Relaxed crystal structures

InGa3O6 (Cm), relaxed in r2SCAN+rVV10:
{"group": "Cm", "cell": {"a": 11.385, "b": 3.152, "c": 6.686, "beta": 108.03}, "sites": [["In", "2a", 0, 0, 0], ["Ga", "2a", 0.252, 0, 0.659], ["Ga", "2a", 0.4916, 0, 0.5187], ["Ga", "2a", 0.7874, 0, 0.2348], ["O", "2a", 0.3555, 0, 0.9268], ["O", "2a", 0.3023, 0, 0.4054], ["O", "2a", 0.6655, 0, 0.5898], ["O", "2a", 0.6325, 0, 0.0638], ["O", "2a", 0.9602, 0, 0.2937], ["O", "2a", 0.9804, 0, 0.6783]]}

YInO3 (P63/mmc), relaxed in r2SCAN+rVV10:
{"group": "P6_3/mmc", "cell": {"a": 3.631, "c": 12.284}, "sites": [["Y", "2a", 0, 0, 0], ["In", "2c", "1/3", "2/3", 0.25], ["O", "2b", 0, 0, 0.25], ["O", "4f", "1/3", "2/3", 0.0788]]}

Ba3In2WO9 (P-3m1), relaxed in r2SCAN+rVV10:
{"group": "P-3m1", "cell": {"a": 5.87, "c": 7.191}, "sites": [["Ba", "1a", 0, 0, 0], ["Ba", "2d", "1/3", "2/3", 0.3129], ["In", "2d", "1/3", "2/3", 0.832], ["W", "1b", 0, 0, 0.5], ["O", "3e", 0.5, 0, 0], ["O", "6i", 0.1556, 0.8444, 0.6524]]}
